Relaxed point defects in ZnMg3O4 (P63mc)

Each is one defect in a periodic cell, named by the atoms that it adds and removes. Nearby atoms may have rearranged, and its site needn't be the most stable one. Unless it was free, the lattice is the bulk crystal's, which may come from another functional.

One interstitial O atom (Mg36O49Zn12, charge -1, atomic moments summing to 0.9 μB), loosely relaxed in r2SCAN:
97
Lattice="0 0 -10.2149 0 -11.3173 0 -9.8011 -5.6587 0" pbc="T T T"
Mg -6.505 -13.196 -10.191
Mg -8.167 -10.405 -10.186
Mg -4.916 -10.367 -10.189
Mg -3.285 -7.539 -10.19
Mg -4.877 -4.708 -10.186
Mg -1.626 -4.75 -10.189
O -3.283 -13.21 -8.263
O -1.628 -10.38 -8.323
O -0.004 -7.527 -8.275
O -8.188 -4.729 -8.316
O -0.001 -1.864 -8.309
O -6.538 -13.183 -8.218
O -8.158 -10.383 -8.214
O -4.921 -10.38 -8.218
O -6.544 -7.542 -8.223
O -3.274 -7.527 -8.218
O -4.89 -4.722 -8.214
O -1.654 -4.726 -8.217
Zn -6.576 -15.107 -7.662
Mg -8.187 -12.269 -7.657
Mg -4.889 -12.268 -7.657
Mg -1.646 -12.266 -7.733
Mg -6.543 -9.415 -7.653
Zn -3.241 -9.448 -7.665
Mg -0.003 -9.417 -7.745
Mg -8.181 -6.595 -7.676
Mg -4.922 -6.606 -7.653
Mg -1.622 -6.61 -7.658
Mg -3.27 -3.756 -7.656
Zn -0.007 -3.731 -7.662
O -1.691 -12.278 -5.782
O -0.014 -9.366 -5.8
O -6.589 -15.105 -5.67
O -4.93 -12.254 -5.687
O -8.164 -12.236 -5.687
O -6.536 -9.44 -5.683
O -3.243 -9.443 -5.671
O -8.182 -6.591 -5.698
O -4.897 -6.596 -5.684
O -1.656 -6.579 -5.688
O -3.288 -3.79 -5.687
O -0.012 -3.716 -5.668
Mg -6.55 -13.22 -5.116
Zn -3.279 -13.204 -5.122
Mg -4.89 -10.366 -5.119
Mg -1.578 -10.402 -5.08
Mg -8.195 -10.348 -5.113
Mg -3.271 -7.556 -5.119
Zn -6.553 -7.536 -5.116
Zn -0.009 -7.536 -5.124
Mg -4.939 -4.706 -5.112
Mg -1.627 -4.693 -5.116
Mg -8.269 -16.029 -5.005
Mg -0.046 -1.798 -5.001
O -0.141 -11.2 -3.824
O -9.796 -13.273 -3.123
O -6.462 -13.15 -3.142
O -8.137 -10.475 -3.141
O -4.977 -10.356 -3.141
O -6.561 -7.537 -3.117
O -3.325 -7.495 -3.14
O -1.642 -4.808 -3.142
O -4.797 -4.699 -3.142
O -3.212 -1.871 -3.122
O -1.875 -10.265 -3.012
O -9.76 -7.806 -3.008
O -7.905 -4.63 -3.006
Mg -9.762 -15.203 -2.633
Mg -8.15 -12.342 -2.567
Mg -4.835 -12.228 -2.565
Mg -6.602 -9.416 -2.557
Mg -1.634 -6.676 -2.568
Mg -8.231 -6.569 -2.618
Mg -4.956 -6.558 -2.558
Mg -3.188 -3.756 -2.564
Mg -1.526 -0.93 -2.633
Zn -9.787 -9.629 -2.494
Zn -3.462 -9.323 -2.494
Zn -6.348 -3.684 -2.495
O -9.794 -15.13 -0.636
O -8.134 -12.278 -0.584
O -4.891 -12.236 -0.58
O -6.551 -9.449 -0.57
O -8.182 -6.599 -0.62
O -4.899 -6.585 -0.571
O -1.656 -6.625 -0.584
O -3.238 -3.801 -0.58
O -1.601 -0.94 -0.633
O -9.797 -9.509 -0.499
O -3.316 -9.406 -0.525
O -6.466 -3.74 -0.502
Zn -9.792 -13.238 -0.056
Mg -1.655 -10.37 -0.092
Mg -9.791 -7.589 -0.083
Mg -8.125 -4.709 -0.09
Zn -6.56 -7.536 -0.007
Zn -3.234 -1.887 -0.044

One interstitial Mg atom (Mg37O48Zn12, charge +2), loosely relaxed in r2SCAN:
97
Lattice="0 0 -10.2149 0 -11.3173 0 -9.8011 -5.6587 0" pbc="T T T"
Mg -8.078 -10.333 -10.101
Zn 0.001 -7.647 -10.092
Mg -1.722 -4.674 -10.1
O -8.191 -16.035 -8.261
O -6.571 -13.17 -8.259
O -4.93 -10.372 -8.268
O -1.61 -10.376 -8.26
O -3.231 -7.511 -8.258
O -4.871 -4.712 -8.268
O 0 -1.913 -8.257
O -8.153 -10.396 -8.157
O -6.54 -7.559 -8.243
O -1.647 -4.737 -8.157
O -3.261 -1.902 -8.243
O -0.001 -7.524 -8.15
Mg -4.885 -12.261 -7.725
Mg -1.646 -12.263 -7.698
Zn -3.275 -9.443 -7.715
Mg -8.155 -6.605 -7.698
Mg -4.916 -6.601 -7.725
Zn -6.526 -3.784 -7.716
Mg -8.161 -12.273 -7.56
Mg -6.513 -9.41 -7.618
Mg 0 -9.439 -7.646
Mg -1.64 -6.614 -7.56
Mg -3.287 -3.752 -7.616
Zn 0.001 -3.771 -7.599
O -4.87 -12.263 -5.751
O -4.93 -6.603 -5.752
O -1.625 -12.227 -5.726
O -3.288 -9.465 -5.723
O 0.001 -9.416 -5.663
O -8.174 -6.568 -5.726
O -6.511 -3.807 -5.723
O -6.544 -9.456 -5.64
O -9.8 -9.409 -5.588
O -3.254 -3.798 -5.637
O -8.115 -12.277 -5.543
O -1.686 -6.618 -5.543
Mg -6.42 -13.274 -5.191
Mg -3.38 -7.615 -5.192
Mg 0.001 -1.821 -5.191
Mg -8.144 -16.013 -5.136
Mg -8.176 -10.359 -5.083
Mg -4.894 -10.405 -5.127
Mg -1.656 -10.355 -5.136
Zn 0 -7.551 -5.09
Zn -6.557 -7.532 -5.117
Mg -4.905 -4.746 -5.126
Mg -1.621 -4.7 -5.082
Zn -3.241 -1.874 -5.117
O -6.348 -13.299 -3.22
O -3.452 -7.641 -3.221
O 0 -1.692 -3.21
O -8.174 -15.967 -3.148
O -4.967 -10.445 -3.142
O -1.626 -10.308 -3.147
O -6.61 -7.57 -3.116
O -4.832 -4.787 -3.141
O -3.191 -1.911 -3.116
O -8.282 -10.445 -3.05
O 0 -7.403 -3.017
O -1.515 -4.787 -3.048
Mg -7.939 -12.405 -2.83
Mg -1.861 -6.748 -2.827
Zn -9.797 -9.14 -2.745
Mg -9.8 -15.031 -2.552
Mg -4.815 -12.307 -2.551
Mg -1.65 -12.183 -2.565
Zn -3.333 -9.497 -2.564
Mg -6.567 -9.447 -2.56
Mg -4.986 -6.65 -2.551
Mg -8.151 -6.524 -2.565
Zn -6.467 -3.838 -2.564
Mg -3.232 -3.788 -2.56
Mg -0.002 -5.666 -1.707
O -8.252 -12.192 -0.713
O -1.551 -6.534 -0.712
O -6.556 -15.073 -0.578
O -4.935 -12.248 -0.58
O -6.524 -9.438 -0.592
O -3.244 -9.415 -0.578
O 0.001 -9.447 -0.581
O -8.193 -6.618 -0.594
O -4.865 -6.589 -0.581
O 0.001 -3.912 -0.642
O -3.277 -3.779 -0.591
O -1.606 -0.959 -0.594
Mg -6.579 -13.19 -0.027
Zn -3.28 -13.196 -0.01
Mg -4.878 -10.351 -0.021
Mg -1.637 -10.389 -0.013
Zn -6.52 -7.538 -0.01
Mg -3.223 -7.533 -0.026
Mg -8.163 -4.73 -0.013
Mg -4.922 -4.692 -0.02
Mg 0.001 -1.944 -0.019

One interstitial Zn atom (Mg36O48Zn13, charge +2), loosely relaxed in r2SCAN:
97
Lattice="0 0 -10.2149 0 -11.3173 0 -9.8011 -5.6587 0" pbc="T T T"
Mg -6.502 -13.234 -10.153
Mg -3.297 -7.575 -10.153
Zn 0 -7.555 -10.152
Mg 0.001 -1.878 -10.161
Mg -8.159 -10.366 -10.094
Mg -1.642 -4.709 -10.097
O -4.882 -10.384 -8.273
O -1.622 -10.408 -8.255
O -8.178 -4.749 -8.254
O -4.918 -4.726 -8.273
O -6.536 -13.19 -8.181
O -3.282 -13.181 -8.234
O -6.519 -7.522 -8.234
O -3.264 -7.531 -8.18
O 0 -1.902 -8.182
O -8.124 -10.365 -8.082
O 0 -7.57 -8.138
O -1.679 -4.709 -8.089
Mg -4.893 -12.244 -7.654
Zn -3.248 -9.453 -7.666
Mg 0 -9.492 -7.708
Mg -6.434 -9.375 -7.707
Mg -8.147 -6.619 -7.658
Mg -4.907 -6.585 -7.654
Zn -6.55 -3.793 -7.665
Mg -3.364 -3.717 -7.705
Mg -1.654 -0.96 -7.658
Mg -8.171 -12.286 -7.638
Mg -1.63 -6.627 -7.636
Zn -0.005 -3.77 -7.623
O -6.593 -15.076 -5.66
O -4.96 -12.204 -5.673
O 0 -9.593 -5.722
O -6.372 -9.354 -5.735
O -3.208 -9.419 -5.661
O -8.174 -6.655 -5.673
O -4.839 -6.543 -5.673
O -3.422 -3.699 -5.733
O -1.626 -0.996 -5.673
O -8.242 -12.212 -5.608
O -1.56 -6.553 -5.606
O 0.001 -3.883 -5.552
Mg -7.968 -10.256 -5.354
Zn -0.002 -7.783 -5.297
Mg -1.829 -4.599 -5.332
Mg -6.552 -13.205 -5.093
Zn -3.326 -13.147 -5.102
Mg -1.652 -10.438 -5.098
Mg -4.826 -10.341 -5.084
Zn -6.473 -7.487 -5.1
Mg -3.25 -7.548 -5.095
Mg -8.149 -4.778 -5.1
Mg -4.975 -4.681 -5.085
Mg 0.001 -1.926 -5.083
Zn -9.795 -11.313 -4.13
O -8.222 -10.437 -3.209
O -1.576 -4.778 -3.205
O -8.19 -16.025 -3.126
O -6.519 -13.203 -3.122
O -4.93 -10.394 -3.112
O -1.61 -10.366 -3.125
O -6.555 -7.562 -3.111
O -3.283 -7.544 -3.124
O 0.001 -7.435 -3.131
O -4.869 -4.735 -3.113
O -3.245 -1.904 -3.112
O 0 -1.865 -3.111
Mg -6.553 -9.436 -2.551
Mg 0.001 -9.399 -2.552
Mg -4.875 -12.286 -2.549
Mg -1.643 -12.249 -2.54
Zn -3.28 -9.444 -2.547
Mg -8.157 -6.59 -2.539
Mg -4.926 -6.627 -2.549
Zn -6.521 -3.786 -2.548
Mg -3.25 -3.776 -2.548
Mg -8.068 -12.316 -2.405
Mg -1.732 -6.66 -2.408
Zn -0.001 -3.648 -2.398
O -9.8 -15.076 -0.578
O -6.536 -15.085 -0.563
O -4.918 -12.27 -0.581
O -6.564 -9.467 -0.571
O -3.264 -9.426 -0.563
O -8.19 -6.606 -0.571
O -4.881 -6.611 -0.581
O -3.235 -3.809 -0.57
O -1.609 -0.948 -0.572
O -8.145 -12.246 -0.465
O -1.655 -6.588 -0.469
O 0.001 -3.793 -0.462
Zn -3.268 -13.2 -0.006
Mg -4.886 -10.383 -0.029
Mg -1.645 -10.376 -0.013
Zn -6.531 -7.542 -0.006
Mg -8.154 -4.718 -0.012
Mg -4.914 -4.725 -0.029

One interstitial Zn atom (Mg36O48Zn13, charge +1, atomic moments summing to 0.5 μB), relaxed in r2SCAN:
97
Lattice="0 0 -10.2149 0 -11.3173 0 -9.8011 -5.6587 0" pbc="T T T"
Mg -6.499 -13.235 -10.155
Mg -3.3 -7.576 -10.155
Zn 0 -7.555 -10.159
Mg 0 -1.877 -10.164
Mg -8.159 -10.367 -10.102
Mg -1.641 -4.71 -10.104
O -4.882 -10.385 -8.273
O -1.621 -10.41 -8.253
O -8.179 -4.751 -8.253
O -4.917 -4.727 -8.273
O -6.531 -13.193 -8.186
O -3.282 -13.178 -8.233
O -6.519 -7.519 -8.233
O -3.27 -7.534 -8.185
O 0 -1.893 -8.187
O -8.119 -10.364 -8.096
O 0 -7.569 -8.145
O -1.683 -4.706 -8.102
Mg -4.894 -12.243 -7.651
Zn -3.248 -9.453 -7.665
Mg 0.001 -9.487 -7.708
Mg -6.437 -9.375 -7.707
Mg -8.149 -6.619 -7.654
Mg -4.907 -6.584 -7.651
Zn -6.55 -3.794 -7.664
Mg -3.362 -3.717 -7.707
Mg -1.653 -0.96 -7.654
Mg -8.169 -12.284 -7.646
Mg -1.632 -6.623 -7.645
Zn -0.003 -3.77 -7.629
O -6.588 -15.081 -5.66
O -4.958 -12.204 -5.673
O 0 -9.588 -5.726
O -6.373 -9.352 -5.738
O -3.213 -9.423 -5.66
O -8.177 -6.647 -5.671
O -4.843 -6.545 -5.673
O -3.424 -3.696 -5.737
O -1.624 -0.988 -5.671
O -8.22 -12.214 -5.626
O -1.583 -6.555 -5.625
O 0 -3.874 -5.562
Mg -7.97 -10.258 -5.344
Zn -0.002 -7.767 -5.296
Mg -1.829 -4.6 -5.328
Mg -6.55 -13.207 -5.094
Zn -3.322 -13.146 -5.1
Mg -1.649 -10.431 -5.095
Mg -4.831 -10.343 -5.082
Zn -6.478 -7.486 -5.098
Mg -3.252 -7.549 -5.095
Mg -8.151 -4.771 -5.095
Mg -4.97 -4.684 -5.083
Mg 0 -1.926 -5.079
Zn -9.795 -11.32 -4.119
O -8.202 -10.437 -3.21
O -1.595 -4.778 -3.208
O -8.191 -16.032 -3.122
O -6.514 -13.206 -3.121
O -9.8 -13.108 -3.107
O -4.93 -10.394 -3.11
O -1.61 -10.373 -3.121
O -6.552 -7.561 -3.107
O -3.287 -7.547 -3.122
O -4.87 -4.735 -3.111
O -3.248 -1.903 -3.109
O 0 -1.863 -3.106
Mg -4.875 -12.283 -2.549
Mg -1.643 -12.254 -2.538
Mg -6.55 -9.434 -2.546
Zn -3.278 -9.446 -2.548
Mg 0.001 -9.404 -2.547
Mg -8.158 -6.595 -2.537
Mg -4.925 -6.624 -2.549
Zn -6.522 -3.788 -2.549
Mg -3.25 -3.775 -2.546
Mg -8.067 -12.317 -2.408
Zn -9.799 -9.321 -2.401
Mg -1.732 -6.659 -2.411
O -6.535 -15.087 -0.561
O -4.917 -12.268 -0.581
O -6.56 -9.466 -0.567
O -3.265 -9.428 -0.561
O 0.001 -9.428 -0.572
O -8.19 -6.602 -0.569
O -4.883 -6.61 -0.581
O -3.24 -3.807 -0.567
O -1.61 -0.944 -0.57
O -8.138 -12.249 -0.466
O -9.8 -9.448 -0.456
O -1.663 -6.59 -0.469
Zn -3.266 -13.2 -0.007
Mg -4.886 -10.385 -0.027
Mg -1.646 -10.375 -0.009
Zn -6.533 -7.541 -0.006
Mg -8.153 -4.716 -0.009
Mg -4.914 -4.726 -0.028

O in place of one Mg atom (Mg35O49Zn12, charge +2), loosely relaxed in r2SCAN:
96
Lattice="0 0 -10.2149 0 -11.3173 0 -9.8011 -5.6587 0" pbc="T T T"
Mg -4.889 -10.342 -10.212
Mg -1.539 -4.738 -10.209
Zn -6.756 -7.615 -10.137
Mg -3.125 -7.558 -10.148
O -4.872 -4.993 -10.022
O -4.867 -4.93 -8.569
O -6.51 -13.2 -8.255
O -8.148 -10.385 -8.256
O -1.631 -10.393 -8.253
O -0.011 -1.879 -8.252
O -9.786 -13.217 -8.231
O -3.274 -13.193 -8.24
O -4.923 -10.375 -8.233
O -6.565 -7.577 -8.206
O -3.228 -7.556 -8.211
O -8.193 -4.758 -8.246
O -1.617 -4.76 -8.246
Mg -3.193 -3.743 -7.77
Zn -6.706 -15.015 -7.668
Mg -8.174 -12.258 -7.677
Mg -4.881 -12.255 -7.653
Zn -9.782 -9.435 -7.662
Mg -0.027 -9.431 -7.67
Mg -1.643 -0.948 -7.659
Mg -6.548 -9.458 -7.621
Zn -3.263 -9.474 -7.636
Mg -4.902 -6.79 -7.631
Mg -8.187 -6.63 -7.621
Mg -1.592 -6.624 -7.615
O -3.3 -3.805 -5.804
O -9.791 -15.11 -5.696
O -8.137 -12.258 -5.701
O -4.906 -12.251 -5.684
O -6.532 -9.434 -5.652
O -8.172 -6.605 -5.655
O -4.885 -6.578 -5.696
O -6.513 -3.788 -5.734
O -0.005 -3.778 -5.675
O -1.622 -0.938 -5.684
O -3.269 -9.412 -5.65
O -1.647 -6.599 -5.648
Zn -9.784 -13.205 -5.117
Mg -6.52 -13.213 -5.123
Mg -8.182 -10.376 -5.102
Mg -4.886 -10.369 -5.099
Mg -1.639 -10.365 -5.11
Zn -6.529 -7.544 -5.068
Mg -3.266 -7.544 -5.062
Mg -8.157 -4.716 -5.115
Mg -4.898 -4.7 -5.113
Mg -1.646 -4.699 -5.134
Zn -3.264 -1.904 -5.132
Mg -0.007 -1.904 -5.104
O -1.666 -4.701 -3.151
O -8.165 -16.03 -3.138
O -9.792 -13.196 -3.124
O -6.522 -13.194 -3.14
O -3.274 -13.204 -3.137
O -8.15 -10.375 -3.124
O -4.907 -10.361 -3.126
O -1.628 -10.36 -3.131
O -6.506 -7.501 -3.053
O -3.307 -7.476 -3.059
O -4.895 -4.669 -3.142
O -0.007 -1.872 -3.129
Zn -6.532 -15.077 -2.554
Mg -8.17 -12.263 -2.562
Mg -1.651 -12.255 -2.594
Mg -4.883 -12.244 -2.578
Mg -6.527 -9.405 -2.573
Zn -3.268 -9.413 -2.56
Mg 0 -9.41 -2.566
Mg -8.178 -6.601 -2.576
Mg -1.607 -6.586 -2.581
Mg -4.921 -6.514 -2.564
Zn -0.006 -3.777 -2.567
Mg -3.266 -3.738 -2.535
O -6.697 -15.019 -0.644
O -8.134 -12.25 -0.582
O -4.897 -12.218 -0.593
O -1.641 -12.229 -0.606
O -9.764 -9.424 -0.573
O -6.516 -9.402 -0.584
O -3.287 -9.374 -0.555
O -0.023 -9.446 -0.584
O -8.22 -6.588 -0.594
O -1.607 -6.584 -0.6
O -3.076 -3.664 -0.563
O -4.881 -6.366 -0.288
Mg -8.214 -16.047 -0.005
Zn -9.766 -13.212 -0.012
Mg -6.5 -13.182 -0.015
Zn -3.273 -13.144 -0.011
Mg -8.154 -10.375 -0.019
Mg -1.668 -10.352 -0.015
Mg -0.046 -1.898 -0.017

O in place of one Mg atom (Mg35O49Zn12, charge -2), loosely relaxed in r2SCAN:
96
Lattice="0 0 -10.2149 0 -11.3173 0 -9.8011 -5.6587 0" pbc="T T T"
Zn -9.733 -13.244 -10.21
Zn -3.292 -12.98 -10.152
Mg -8.164 -10.397 -10.174
Mg -4.91 -10.308 -10.204
Mg -1.618 -10.331 -10.179
Mg -0.051 -1.939 -10.21
O -1.651 -4.734 -8.254
O -8.216 -16.058 -8.242
O -6.547 -13.166 -8.242
O -3.283 -13.173 -8.195
O -8.165 -10.393 -8.198
O -4.922 -10.375 -8.22
O -1.628 -10.382 -8.203
O -6.577 -7.57 -8.211
O -0.001 -7.554 -8.197
O -3.262 -7.539 -8.247
O -0.033 -1.883 -8.224
Zn -6.575 -15.08 -7.689
Zn -3.274 -9.418 -7.655
Mg -8.179 -6.615 -7.667
Mg -4.932 -6.616 -7.727
Mg -1.638 -6.612 -7.672
O -4.919 -4.709 -7.662
Mg -3.272 -3.761 -7.684
Zn -0.021 -3.784 -7.66
Mg -8.183 -12.275 -7.648
Mg -4.921 -12.26 -7.642
Mg -1.648 -12.26 -7.629
Mg -6.549 -9.425 -7.642
Mg -0.002 -9.427 -7.647
O -6.642 -15.043 -5.656
O -8.175 -12.245 -5.677
O -4.939 -12.236 -5.676
O -1.619 -12.24 -5.663
O -6.553 -9.474 -5.672
O -0.03 -9.454 -5.675
O -3.272 -9.445 -5.654
O -4.904 -6.707 -5.718
O -8.218 -6.608 -5.69
O -1.658 -6.601 -5.696
O 0 -3.781 -5.66
O -3.189 -3.738 -5.688
Mg -4.933 -4.72 -5.417
Mg -8.185 -16.042 -5.089
Mg -6.556 -13.211 -5.082
Zn -3.285 -13.199 -5.105
Mg -8.188 -10.376 -5.083
Mg -4.905 -10.361 -5.084
Mg -1.654 -10.371 -5.073
Mg -3.283 -7.558 -5.1
Zn -6.548 -7.549 -5.113
Zn -0.012 -7.55 -5.111
Mg -1.628 -4.72 -5.099
Mg -0.02 -1.91 -5.082
O -4.93 -4.731 -3.363
O -6.543 -13.161 -3.131
O -3.314 -13.197 -3.131
O -8.17 -10.386 -3.113
O -4.92 -10.359 -3.111
O -1.638 -10.388 -3.103
O -0.001 -7.558 -3.116
O -6.571 -7.545 -3.132
O -3.267 -7.523 -3.134
O -8.223 -4.76 -3.136
O -1.643 -4.751 -3.139
O -0.037 -1.894 -3.106
Mg -4.917 -12.254 -2.551
Mg -3.346 -3.824 -2.585
Mg -9.796 -15.095 -2.527
Mg -8.176 -12.278 -2.526
Mg -6.549 -9.403 -2.527
Zn -3.276 -9.401 -2.511
Mg -8.186 -6.62 -2.537
Mg -1.631 -6.619 -2.539
Mg -4.933 -6.539 -2.536
Zn -6.483 -3.821 -2.547
Zn -0.033 -3.796 -2.5
Mg -1.684 -0.971 -2.522
O -2.676 -3.286 -0.752
O -6.713 -14.997 -0.659
O -3.541 -4.584 -0.688
O -9.797 -15.125 -0.557
O -8.141 -12.243 -0.556
O -4.938 -12.19 -0.57
O -1.591 -12.172 -0.553
O -6.572 -9.488 -0.563
O -4.93 -6.88 -0.648
O -1.567 -6.683 -0.57
O -8.241 -6.635 -0.565
O -9.761 -9.484 -0.518
O -3.244 -9.446 -0.523
Mg -6.521 -13.242 -0.011
Zn -6.565 -7.544 -0.013
Mg -3.271 -7.523 -0.022
Mg -1.633 -4.79 -0.025
Mg -8.13 -4.742 -0.015

O in place of one Mg atom (Mg35O49Zn12, charge -4), loosely relaxed in r2SCAN:
96
Lattice="0 0 -10.2149 0 -11.3173 0 -9.8011 -5.6587 0" pbc="T T T"
Mg -6.528 -13.192 -10.206
Mg -8.207 -10.355 -10.17
Mg -1.607 -10.345 -10.174
O -4.911 -6.486 -9.651
O -8.211 -15.995 -8.268
O -4.91 -10.391 -8.252
O -1.621 -4.671 -8.255
O -0.022 -1.848 -8.258
O -9.78 -13.176 -8.228
O -3.26 -13.162 -8.204
O -6.55 -13.146 -8.223
O -8.2 -10.384 -8.201
O -1.579 -10.387 -8.207
Mg -4.922 -6.556 -7.759
Zn -6.567 -15.067 -7.665
Mg -4.896 -12.257 -7.658
Mg -6.54 -9.453 -7.677
Zn -3.266 -9.475 -7.668
O -6.626 -7.554 -7.654
O -3.18 -7.55 -7.669
Mg -8.223 -6.537 -7.65
Mg -1.565 -6.535 -7.668
Mg -3.243 -3.725 -7.651
Mg -8.175 -12.243 -7.616
Mg -1.641 -12.246 -7.63
Zn -9.789 -9.38 -7.617
Mg -0.007 -9.382 -7.64
O -4.898 -4.624 -7.465
O -4.913 -12.263 -5.686
O -1.628 -12.211 -5.654
O -6.512 -9.596 -5.716
O -3.264 -9.545 -5.666
O -0.049 -9.375 -5.658
O -1.467 -6.46 -5.717
O -8.387 -6.441 -5.713
O -6.659 -14.986 -5.613
O -8.142 -12.2 -5.641
O -9.74 -9.367 -5.614
O -3.12 -3.684 -5.643
Zn -6.656 -7.564 -5.497
Mg -3.144 -7.565 -5.496
O -4.876 -6.625 -5.458
Mg -4.906 -4.634 -5.407
Mg -8.208 -15.96 -5.056
Mg -6.536 -13.163 -5.053
Zn -3.266 -13.156 -5.062
Mg -4.886 -10.385 -5.058
Mg -1.569 -4.652 -5.056
Zn -9.769 -13.157 -5.05
Mg -8.131 -10.327 -5.006
Mg -1.649 -10.343 -5.02
Mg -0.032 -1.845 -5.039
O -6.817 -7.545 -3.511
O -2.992 -7.531 -3.508
Mg -4.916 -6.731 -3.358
O -4.886 -4.702 -3.329
O -8.231 -16.004 -3.107
O -9.724 -13.159 -3.057
O -3.292 -13.171 -3.085
O -6.511 -13.14 -3.105
O -4.908 -10.389 -3.101
O -1.64 -10.34 -3.053
O -1.602 -4.683 -3.099
O -0.082 -1.842 -3.07
O -8.092 -10.32 -3.031
Mg -8.194 -6.576 -2.618
Mg -1.596 -6.581 -2.615
Mg -3.324 -3.782 -2.555
Mg -8.111 -12.215 -2.487
Mg -4.897 -12.234 -2.503
Mg -1.698 -12.218 -2.485
Zn -9.762 -9.403 -2.494
Mg -0.011 -9.384 -2.499
Mg -6.377 -9.174 -2.464
Zn -3.38 -9.201 -2.507
Zn -6.451 -3.819 -2.539
O -4.918 -7.835 -1.751
O -6.689 -14.938 -0.662
O -3.108 -3.635 -0.658
O -8.136 -6.613 -0.62
O -1.719 -6.609 -0.612
O -9.789 -15.095 -0.537
O -8.185 -12.215 -0.525
O -4.917 -12.181 -0.537
O -1.586 -12.205 -0.529
O -0.013 -3.776 -0.511
O -6.61 -9.44 -0.437
O -3.192 -9.418 -0.443
Mg -3.546 -7.453 -0.312
Zn -6.298 -7.4 -0.285
Zn -3.281 -13.195 -0.006
Mg -4.891 -10.278 -0.011
Mg -9.779 -7.546 -0.02
Zn -0.032 -7.533 -0.015
Mg -8.087 -4.708 -0.034
Mg -1.69 -4.703 -0.025

O in place of one Mg atom (Mg35O49Zn12, charge +1, atomic moments summing to 0.9 μB), loosely relaxed in r2SCAN:
96
Lattice="0 0 -10.2149 0 -11.3173 0 -9.8011 -5.6587 0" pbc="T T T"
Mg -4.884 -10.337 -10.211
Zn -6.716 -7.595 -10.14
Mg -3.133 -7.547 -10.144
O -4.891 -5.07 -9.995
O -4.886 -4.955 -8.514
O -6.511 -13.208 -8.252
O -0.011 -1.879 -8.251
O -9.786 -13.217 -8.224
O -3.28 -13.201 -8.234
O -8.146 -10.39 -8.248
O -4.922 -10.375 -8.229
O -1.63 -10.394 -8.246
O -6.571 -7.587 -8.191
O -3.222 -7.565 -8.201
O -8.199 -4.761 -8.248
O -1.613 -4.764 -8.246
Mg -3.223 -3.772 -7.81
Zn -6.657 -15.057 -7.71
Mg -8.17 -12.267 -7.679
Mg -4.885 -12.26 -7.661
Zn -9.786 -9.435 -7.665
Mg -0.02 -9.432 -7.672
Mg -1.648 -0.956 -7.668
Mg -6.55 -9.46 -7.618
Zn -3.26 -9.476 -7.626
Mg -4.903 -6.795 -7.63
Mg -8.186 -6.631 -7.627
Mg -1.592 -6.624 -7.615
O -6.511 -3.791 -5.753
O -3.307 -3.811 -5.825
O -9.795 -15.107 -5.699
O -8.143 -12.255 -5.705
O -4.911 -12.248 -5.695
O -8.173 -6.604 -5.658
O -4.886 -6.584 -5.692
O -0.005 -3.775 -5.674
O -1.621 -0.937 -5.693
O -6.534 -9.434 -5.646
O -3.27 -9.413 -5.638
O -1.649 -6.598 -5.647
Zn -3.269 -1.912 -5.153
Zn -9.785 -13.204 -5.113
Mg -6.525 -13.216 -5.134
Mg -8.185 -10.376 -5.099
Mg -4.889 -10.373 -5.095
Mg -1.638 -10.368 -5.11
Zn -6.528 -7.539 -5.061
Mg -3.27 -7.543 -5.056
Mg -8.155 -4.71 -5.123
Mg -4.9 -4.703 -5.107
Mg -1.653 -4.694 -5.142
Mg -0.008 -1.901 -5.103
O -8.177 -16.029 -3.155
O -6.527 -13.179 -3.164
O -3.275 -13.198 -3.159
O -1.667 -4.699 -3.163
O -9.793 -13.191 -3.12
O -8.151 -10.369 -3.124
O -4.908 -10.359 -3.124
O -1.627 -10.357 -3.134
O -3.307 -7.475 -3.057
O -4.885 -4.678 -3.139
O -0.007 -1.866 -3.131
O -6.504 -7.497 -3.05
Mg -9.797 -15.068 -2.562
Zn -6.533 -15.069 -2.556
Mg -8.164 -12.26 -2.561
Mg -1.655 -12.253 -2.583
Mg -4.889 -12.25 -2.583
Mg -6.53 -9.403 -2.568
Zn -3.266 -9.411 -2.556
Mg -8.177 -6.59 -2.572
Mg -1.609 -6.578 -2.576
Zn -0.014 -3.773 -2.563
Mg -4.919 -6.51 -2.52
Mg -3.267 -3.732 -2.522
O -6.728 -14.981 -0.641
O -8.135 -12.233 -0.58
O -4.905 -12.204 -0.599
O -1.624 -12.205 -0.605
O -9.751 -9.418 -0.569
O -6.51 -9.402 -0.582
O -3.281 -9.37 -0.551
O -0.026 -9.435 -0.581
O -8.211 -6.586 -0.591
O -1.606 -6.577 -0.597
O -3.035 -3.634 -0.585
O -4.898 -6.474 -0.276
Mg -8.206 -16.038 -0.01
Zn -9.762 -13.202 -0.009
Mg -6.501 -13.174 -0.017
Zn -3.271 -13.131 -0.015
Mg -8.149 -10.363 -0.013
Mg -1.66 -10.347 -0.012
Mg -1.544 -4.721 0
Mg -0.043 -1.889 -0.021
